Relaxed crystal structures

MgHfSb (I4/mmm), relaxed in r2SCAN:
{"group": "I4/mmm", "cell": {"a": 4.322, "c": 14.758}, "sites": [["Mg", "4e", 0, 0, 0.1597], ["Hf", "4c", 0, 0.5, 0], ["Sb", "4e", 0, 0, 0.3563]]}

MgHfSb (P4/nmm), relaxed in r2SCAN:
{"group": "P4/nmm", "origin": 2, "cell": {"a": 4.297, "c": 7.382}, "sites": [["Hf", "2a", 0.75, 0.25, 0], ["Mg", "2c", 0.25, 0.25, 0.3205], ["Sb", "2c", 0.25, 0.25, 0.7117]]}

MgHfBi (P4/nmm), relaxed in r2SCAN:
{"group": "P4/nmm", "origin": 2, "cell": {"a": 4.359, "c": 7.552}, "sites": [["Hf", "2a", 0.75, 0.25, 0], ["Mg", "2c", 0.25, 0.25, 0.3059], ["Bi", "2c", 0.25, 0.25, 0.7021]]}

HfGeTe (P4/nmm), relaxed in r2SCAN:
{"group": "P4/nmm", "origin": 2, "cell": {"a": 3.731, "c": 10.236}, "sites": [["Ge", "2a", 0.75, 0.25, 0], ["Hf", "2c", 0.25, 0.25, 0.2076], ["Te", "2c", 0.25, 0.25, 0.6616]]}

CaHfBi (P4/nmm), relaxed in r2SCAN:
{"group": "P4/nmm", "origin": 2, "cell": {"a": 4.397, "c": 8.486}, "sites": [["Hf", "2a", 0.75, 0.25, 0], ["Ca", "2c", 0.25, 0.25, 0.3386], ["Bi", "2c", 0.25, 0.25, 0.7366]]}

HfCdBi (P4/nmm), relaxed in r2SCAN:
{"group": "P4/nmm", "origin": 2, "cell": {"a": 4.51, "c": 7.306}, "sites": [["Hf", "2a", 0.75, 0.25, 0], ["Cd", "2c", 0.25, 0.25, 0.2876], ["Bi", "2c", 0.25, 0.25, 0.702]]}

HfHgBi (P4/nmm), relaxed in r2SCAN:
{"group": "P4/nmm", "origin": 2, "cell": {"a": 4.589, "c": 7.183}, "sites": [["Hf", "2a", 0.75, 0.25, 0], ["Hg", "2c", 0.25, 0.25, 0.2732], ["Bi", "2c", 0.25, 0.25, 0.7013]]}

LuHfPb (P4/nmm), relaxed in r2SCAN:
{"group": "P4/nmm", "origin": 2, "cell": {"a": 4.34, "c": 8.078}, "sites": [["Hf", "2a", 0.75, 0.25, 0], ["Lu", "2c", 0.25, 0.25, 0.3282], ["Pb", "2c", 0.25, 0.25, 0.7194]]}

HfTlPb (P4/nmm), relaxed in r2SCAN:
{"group": "P4/nmm", "origin": 2, "cell": {"a": 4.602, "c": 7.281}, "sites": [["Hf", "2a", 0.75, 0.25, 0], ["Tl", "2c", 0.25, 0.25, 0.2919], ["Pb", "2c", 0.25, 0.25, 0.705]]}
